Relaxed point defects in WP4Si2 (R3m)

Each is one defect in a periodic cell, named by the atoms that it adds and removes. Nearby atoms may have rearranged, and its site needn't be the most stable one. Unless it was free, the lattice is the bulk crystal's, which may come from another functional.

One P vacancy (P35Si18W9), relaxed in r2SCAN:
62
Lattice="5.1797 8.9716 0 -10.3595 0 0 -17.2658 -7.9747 12.9805" pbc="T T T"
W -6.927 0.013 0.018
W -3.457 -0.004 0.005
W -5.176 2.988 0.001
W -1.726 2.996 0.005
W -3.475 5.993 0.018
W -0.015 5.989 0.015
P -10.349 1.988 1.403
P -6.899 2.007 1.436
P -3.446 1.989 1.424
P -8.633 4.984 1.417
P -5.187 4.971 1.436
P -1.744 4.99 1.437
P -6.896 7.969 1.403
P -3.52 8.014 1.425
P -0.014 7.987 1.437
Si -11.885 -1.075 3.642
Si -10.191 1.859 3.642
Si -5.199 -0.989 3.702
Si -9.01 -0.779 3.664
Si -3.372 1.947 3.674
Si -6.859 1.995 3.694
Si -5.157 4.943 3.694
Si -8.641 4.989 3.673
Si -1.742 4.997 3.702
P -13.681 -0.054 4.65
P -7.031 -0.002 4.656
P -11.974 2.904 4.65
P -5.098 2.943 4.695
P -8.586 2.994 4.694
P -6.886 5.939 4.694
P -10.363 5.983 4.695
P -3.514 6.09 4.656
P -19.001 -4.974 8.291
P -15.54 -4.976 8.292
P -12.088 -4.983 8.296
P -17.273 -1.989 8.304
P -13.82 -1.997 8.292
P -10.364 -1.988 8.296
P -15.553 0.999 8.291
P -12.091 1 8.296
P -8.64 0.998 8.296
Si -19 -2.985 9.318
Si -15.546 -2.987 9.315
Si -12.09 -2.988 9.307
Si -17.274 0.004 9.318
Si -13.824 -0.001 9.296
Si -10.366 0.004 9.313
Si -15.54 2.991 9.308
Si -12.091 3.001 9.296
Si -8.637 2.993 9.307
P -17.267 -5.959 11.544
P -13.833 -0.01 11.544
P -24.168 -5.983 11.559
P -20.715 -5.983 11.561
P -22.442 -2.993 11.559
P -19.009 -2.978 11.574
P -15.549 -2.985 11.568
P -20.725 0.004 11.56
P -17.285 0.008 11.574
W -12.104 1.007 12.937
W -25.891 -4.987 12.977
W -24.166 -1.999 12.977
